Relaxed surfaces of La3Al2O7 (I4/mmm)

Miller indices refer to the conventional cell with roughly a = 3.8 Å, c = 20.3 Å. A slab's termination, or an adsorbate's site, needn't be the most stable one. Unless it was free, the lattice is the bulk crystal's, which may come from another functional.

A (001) slab (2 Al, 3 La and 7 O atoms), relaxed in RPBE:
12
Lattice="3.8327 0 0 0 3.8327 0 0 0 23.5272" pbc="T T F"
O 0 0 7.866
La 1.916 1.916 8.006
Al 0 0 9.811
O 1.916 0 9.831
O 0 1.916 9.831
O 0 0 11.764
La 1.916 1.916 11.764
Al 0 0 13.717
O 1.916 0 13.696
O 0 1.916 13.696
La 1.916 1.916 15.521
O 0 0 15.662

A (001) slab with H added as an adsorbate (4 Al, 1 H, 6 La and 14 O atoms), relaxed in RPBE with the first 14 atoms held:
25
Lattice="3.8327 3.8327 0 -3.8327 3.8327 0 0 0 23.5272" pbc="T T F"
O 0 0 6.616
O 0 3.833 6.616
La -1.916 1.916 6.756
La 1.916 1.916 6.756
Al 0 0 8.561
O 0 1.916 8.581
O -1.916 3.833 8.581
Al 0 3.833 8.561
O 1.916 3.833 8.581
O 0 5.749 8.581
O 0 0 10.514
La -1.916 1.916 10.514
La 1.916 1.916 10.514
O 0 3.833 10.514
O 0.298 1.916 12.262
Al -0.009 0.057 12.485
O -1.929 3.539 12.483
Al -0.009 3.776 12.485
O 1.904 4.126 12.483
O -0.278 5.749 12.614
O 0.014 0.327 14.396
La 1.856 1.916 14.388
O 0.014 3.506 14.396
La 1.834 5.749 14.381
H -0.028 5.749 15.908

A (001) slab with H added as an adsorbate (4 Al, 1 H, 6 La and 14 O atoms), relaxed in RPBE with the first 14 atoms held:
25
Lattice="3.8327 3.8327 0 -3.8327 3.8327 0 0 0 23.5272" pbc="T T F"
O 0 0 6.616
O 0 3.833 6.616
La -1.916 1.916 6.756
La 1.916 1.916 6.756
Al 0 0 8.561
O 0 1.916 8.581
O -1.916 3.833 8.581
Al 0 3.833 8.561
O 1.916 3.833 8.581
O 0 5.749 8.581
O 0 0 10.514
La -1.916 1.916 10.514
La 1.916 1.916 10.514
O 0 3.833 10.514
O 1.917 3.872 12.34
O 0.039 5.75 12.34
O -0.008 1.922 12.532
O -1.91 3.824 12.532
Al 0.014 3.846 12.463
Al 3.815 3.815 12.472
La 1.85 5.683 14.247
La 1.925 1.925 14.407
O 3.677 3.677 14.379
O 0.173 4.006 14.397
H 1.45 1.45 16.459

A (001) slab (4 Al, 6 La and 14 O atoms), relaxed in RPBE with the first 14 atoms held:
24
Lattice="3.8327 3.8327 0 -3.8327 3.8327 0 0 0 23.5272" pbc="T T F"
O 0 0 6.616
O 0 3.833 6.616
La -1.916 1.916 6.756
La 1.916 1.916 6.756
Al 0 0 8.561
O 0 1.916 8.581
O -1.916 3.833 8.581
Al 0 3.833 8.561
O 1.916 3.833 8.581
O 0 5.749 8.581
O 0 0 10.514
La -1.916 1.916 10.514
La 1.916 1.916 10.514
O 0 3.833 10.514
Al 0 0 12.484
O 0.301 1.916 12.459
O -1.916 3.532 12.459
Al 0 3.833 12.484
O 1.917 4.133 12.459
O -0.3 5.749 12.46
O 0 0.001 14.427
La -1.917 1.916 14.352
La 1.915 1.916 14.352
O 0 3.832 14.427

A (001) slab with O added as an adsorbate (4 Al, 6 La and 15 O atoms), relaxed in RPBE with the first 14 atoms held:
25
Lattice="3.8327 3.8327 0 -3.8327 3.8327 0 0 0 23.5272" pbc="T T F"
O 0 0 6.616
O 0 3.833 6.616
La -1.916 1.916 6.756
La 1.916 1.916 6.756
Al 0 0 8.561
O 0 1.916 8.581
O -1.916 3.833 8.581
Al 0 3.833 8.561
O 1.916 3.833 8.581
O 0 5.749 8.581
O 0 0 10.514
La -1.916 1.916 10.514
La 1.916 1.916 10.514
O 0 3.833 10.514
O -0.293 5.749 12.171
O -1.901 3.523 12.375
O 1.931 4.142 12.375
O 0.302 1.916 12.541
Al 0.015 3.902 12.488
Al 0.015 7.597 12.488
O -0.034 4.155 14.341
O -0.034 7.343 14.341
La -1.696 1.916 14.457
La -1.915 5.749 14.484
O 0.08 1.916 15.792

A (001) slab with Cl added as an adsorbate (4 Al, 1 Cl, 6 La and 14 O atoms), relaxed in RPBE with the first 14 atoms held:
25
Lattice="3.8327 3.8327 0 -3.8327 3.8327 0 0 0 23.5272" pbc="T T F"
O 0 0 6.616
O 0 3.833 6.616
La -1.916 1.916 6.756
La 1.916 1.916 6.756
Al 0 0 8.561
O 0 1.916 8.581
O -1.916 3.833 8.581
Al 0 3.833 8.561
O 1.916 3.833 8.581
O 0 5.749 8.581
O 0 0 10.514
La -1.916 1.916 10.514
La 1.916 1.916 10.514
O 0 3.833 10.514
O 1.916 4.128 12.261
O 0.297 1.903 12.479
Al 0.046 3.825 12.477
Al 3.787 3.825 12.477
O -0.297 5.736 12.479
O -1.916 3.543 12.626
La 1.916 1.917 14.392
O 0.343 3.834 14.38
O 3.49 3.834 14.38
La 1.916 5.664 14.401
Cl -1.916 3.81 16.612

A (001) slab with Cl added as an adsorbate (4 Al, 1 Cl, 6 La and 14 O atoms), relaxed in RPBE with the first 14 atoms held:
25
Lattice="3.8327 3.8327 0 -3.8327 3.8327 0 0 0 23.5272" pbc="T T F"
O 0 0 6.616
O 0 3.833 6.616
La -1.916 1.916 6.756
La 1.916 1.916 6.756
Al 0 0 8.561
O 0 1.916 8.581
O -1.916 3.833 8.581
Al 0 3.833 8.561
O 1.916 3.833 8.581
O 0 5.749 8.581
O 0 0 10.514
La -1.916 1.916 10.514
La 1.916 1.916 10.514
O 0 3.833 10.514
O -1.915 3.862 12.333
O -0.03 5.748 12.333
O 0.007 1.921 12.55
Al -3.814 3.814 12.472
Al -0.015 3.848 12.465
O 1.912 3.825 12.55
La -1.854 5.687 14.283
La -1.947 1.947 14.398
O -3.652 3.652 14.37
O -0.195 4.028 14.394
Cl -1.368 1.368 16.929

A (001) slab with C added as an adsorbate (4 Al, 1 C, 6 La and 14 O atoms), relaxed in RPBE with the first 14 atoms held:
25
Lattice="3.8327 3.8327 0 -3.8327 3.8327 0 0 0 23.5272" pbc="T T F"
O 0 0 6.616
O 0 3.833 6.616
La -1.916 1.916 6.756
La 1.916 1.916 6.756
Al 0 0 8.561
O 0 1.916 8.581
O -1.916 3.833 8.581
Al 0 3.833 8.561
O 1.916 3.833 8.581
O 0 5.749 8.581
O 0 0 10.514
La -1.916 1.916 10.514
La 1.916 1.916 10.514
O 0 3.833 10.514
O -1.92 3.516 12.323
Al -3.808 3.823 12.394
O -0.306 5.757 12.355
O 0.295 1.902 12.509
Al -0.041 3.884 12.501
O 1.942 4.109 12.531
O -3.623 3.641 14.343
La -1.884 2.015 14.425
O -0.074 3.88 14.406
La 1.813 2.192 14.509
C -0.432 0.443 15.437

A (001) slab with C added as an adsorbate (4 Al, 1 C, 6 La and 14 O atoms), relaxed in RPBE with the first 14 atoms held:
25
Lattice="3.8327 3.8327 0 -3.8327 3.8327 0 0 0 23.5272" pbc="T T F"
O 0 0 6.616
O 0 3.833 6.616
La -1.916 1.916 6.756
La 1.916 1.916 6.756
Al 0 0 8.561
O 0 1.916 8.581
O -1.916 3.833 8.581
Al 0 3.833 8.561
O 1.916 3.833 8.581
O 0 5.749 8.581
O 0 0 10.514
La -1.916 1.916 10.514
La 1.916 1.916 10.514
O 0 3.833 10.514
O 0 5.76 12.29
O -1.919 3.84 12.397
O 1.919 3.84 12.397
Al 0 7.636 12.392
Al 0 3.872 12.495
O 0 1.895 12.561
La -1.873 1.903 14.418
La 1.873 1.903 14.418
O 0 3.996 14.41
O 0 7.38 14.354
C 0 0.615 15.493
